Relaxed crystal structures

HgZnSeS (R3m), relaxed in r2SCAN:
{"group": "R3m", "cell": {"a": 4.05, "c": 20.436}, "sites": [["Hg", "3a", 0, 0, 0], ["Zn", "3a", 0, 0, 0.4887], ["Se", "3a", 0, 0, 0.608], ["S", "3a", 0, 0, 0.1233]]}

ZnZr2N2Se2 (R3m), relaxed in r2SCAN:
{"group": "R3m", "cell": {"a": 3.706, "c": 30.555}, "sites": [["Se", "3a", 0, 0, 0], ["Zr", "3a", 0, 0, 0.7258], ["N", "3a", 0, 0, 0.4094], ["N", "3a", 0, 0, 0.8002], ["Zr", "3a", 0, 0, 0.4767], ["Se", "3a", 0, 0, 0.2178], ["Zn", "3a", 0, 0, 0.9236]]}

ZnZrSe3 (P-3m1), relaxed in r2SCAN:
{"group": "P-3m1", "cell": {"a": 3.899, "c": 19.652}, "sites": [["Zn", "2d", "1/3", "2/3", 0.0466], ["Se", "2d", "1/3", "2/3", 0.9113], ["Se", "2d", "1/3", "2/3", 0.2612], ["Zr", "2c", 0, 0, 0.3386], ["Se", "2d", "1/3", "2/3", 0.584]]}

Zn3Ti2Se3S4 (P-3), relaxed in r2SCAN:
{"group": "P-3", "cell": {"a": 6.921, "c": 13.324}, "sites": [["Zn", "6g", 0.3337, 0.0007, 0.0708], ["Se", "6g", 0.3337, 0.0006, 0.8725], ["Ti", "1b", 0, 0, 0.5], ["Ti", "3f", 0.5, 0, 0.5], ["S", "6g", 0.1672, 0.3334, 0.6039], ["S", "2d", "1/3", "2/3", 0.3956]]}

ZnZrSe2S (P-3m1), relaxed in r2SCAN:
{"group": "P-3m1", "cell": {"a": 3.846, "c": 19.317}, "sites": [["Zn", "2d", "1/3", "2/3", 0.0533], ["S", "2d", "1/3", "2/3", 0.9192], ["Se", "2d", "1/3", "2/3", 0.2545], ["Zr", "2c", 0, 0, 0.3345], ["Se", "2d", "1/3", "2/3", 0.5854]]}

Cd2ZnTeSe2 (P3m1), relaxed in r2SCAN:
{"group": "P3m1", "cell": {"a": 4.316, "c": 10.697}, "sites": [["Cd", "1a", 0, 0, 0], ["Se", "1a", 0, 0, 0.2459], ["Cd", "1b", "1/3", "2/3", 0.3311], ["Se", "1b", "1/3", "2/3", 0.5792], ["Zn", "1c", "2/3", "1/3", 0.6424], ["Te", "1c", "2/3", "1/3", 0.8888]]}

Cd4ZnTe2Se3 (R3m), relaxed in r2SCAN:
{"group": "R3m", "cell": {"a": 4.39, "c": 53.849}, "sites": [["Cd", "3a", 0, 0, 0], ["Se", "3a", 0, 0, 0.0491], ["Cd", "3a", 0, 0, 0.3981], ["Se", "3a", 0, 0, 0.4474], ["Cd", "3a", 0, 0, 0.7964], ["Se", "3a", 0, 0, 0.8457], ["Cd", "3a", 0, 0, 0.195], ["Te", "3a", 0, 0, 0.2476], ["Zn", "3a", 0, 0, 0.5967], ["Te", "3a", 0, 0, 0.6457]]}
